Relaxed point defects in Gd2Ti2O7 (Fd-3m)

Each is one defect in a periodic cell, named by the atoms that it adds and removes. Nearby atoms may have rearranged, and its site needn't be the most stable one. Unless it was free, the lattice is the bulk crystal's, which may come from another functional.

One O vacancy (Gd16O55Ti16, net moment 2 μB), relaxed in r2SCAN:
87
Lattice="0 10.1777 0 10.1777 0 0 0 0 -10.1777" pbc="T T T"
Gd 0.031 0.001 -10.176
Ti 7.6 2.523 -10.156
Gd 5.105 5.047 -10.154
Ti 10.136 5.088 -10.173
O 8.918 3.821 -9.396
O 3.805 9.061 -9.287
O 1.343 1.272 -8.905
O 8.464 1.272 -8.905
O 6.375 3.343 -8.904
O 1.263 4.315 -8.923
O 3.371 6.361 -8.905
O 6.369 6.361 -8.905
O 9.372 6.361 -8.905
O 1.263 8.407 -8.888
O 6.375 9.379 -8.907
O 3.805 3.661 -8.524
O 8.918 8.901 -8.415
Ti 7.6 0.022 -7.655
Gd 5.105 7.675 -7.657
Gd 0.031 2.543 -7.635
Ti 2.53 5.106 -7.625
Gd 7.66 5.104 -7.631
Ti 10.136 7.634 -7.638
Ti 5.1 2.661 -7.517
Gd 2.382 10.07 -7.525
O 6.375 1.274 -6.834
O 1.29 6.341 -6.847
O 3.805 1.653 -6.516
O 8.918 0.782 -6.357
O 1.775 3.791 -6.387
O 8.927 3.805 -6.372
O 3.836 5.829 -6.384
O 8.916 6.822 -6.359
O 6.857 8.912 -6.368
O 5.955 3.83 -6.348
O 0.786 8.872 -6.328
O 3.816 8.874 -6.33
O 1.263 1.254 -5.863
O 6.37 6.376 -5.883
Gd 5.105 0.024 -5.13
Ti 10.136 0.004 -5.09
Gd 7.66 2.546 -5.074
Ti 2.53 2.553 -5.072
Ti 5.079 5.114 -5.063
Gd 10.165 5.092 -5.086
Gd 2.557 7.613 -5.069
Ti 7.604 7.628 -5.084
O 3.836 3.794 -4.348
O 8.916 8.904 -4.277
O 3.371 1.272 -3.817
O 6.369 1.272 -3.817
O 9.372 1.272 -3.817
O 1.29 3.331 -3.837
O 6.37 4.295 -3.802
O 1.26 6.361 -3.817
O 4.257 6.361 -3.817
O 8.428 6.361 -3.817
O 6.37 8.427 -3.832
O 1.29 9.391 -3.797
O 8.916 3.818 -3.356
O 3.836 8.929 -3.285
Gd 2.557 5.109 -2.565
Ti 5.079 7.608 -2.57
Ti 2.53 10.169 -2.562
Gd 7.66 10.176 -2.56
Gd 5.105 2.52 -2.503
Ti 10.136 2.54 -2.544
Ti 7.604 5.094 -2.549
Gd 10.165 7.63 -2.547
O 1.263 1.29 -1.77
O 6.37 6.346 -1.751
O 8.918 1.763 -1.277
O 0.786 3.85 -1.305
O 3.816 3.848 -1.304
O 6.857 3.81 -1.266
O 8.916 5.901 -1.274
O 5.955 8.892 -1.286
O 8.927 8.917 -1.261
O 3.836 6.893 -1.249
O 1.775 8.931 -1.247
O 3.805 0.891 -1.117
O 6.375 1.271 -0.799
O 1.29 6.381 -0.786
Gd 2.382 2.653 -0.108
Ti 5.1 10.061 -0.117
Ti 2.53 7.616 -0.008
Gd 7.66 7.618 -0.002
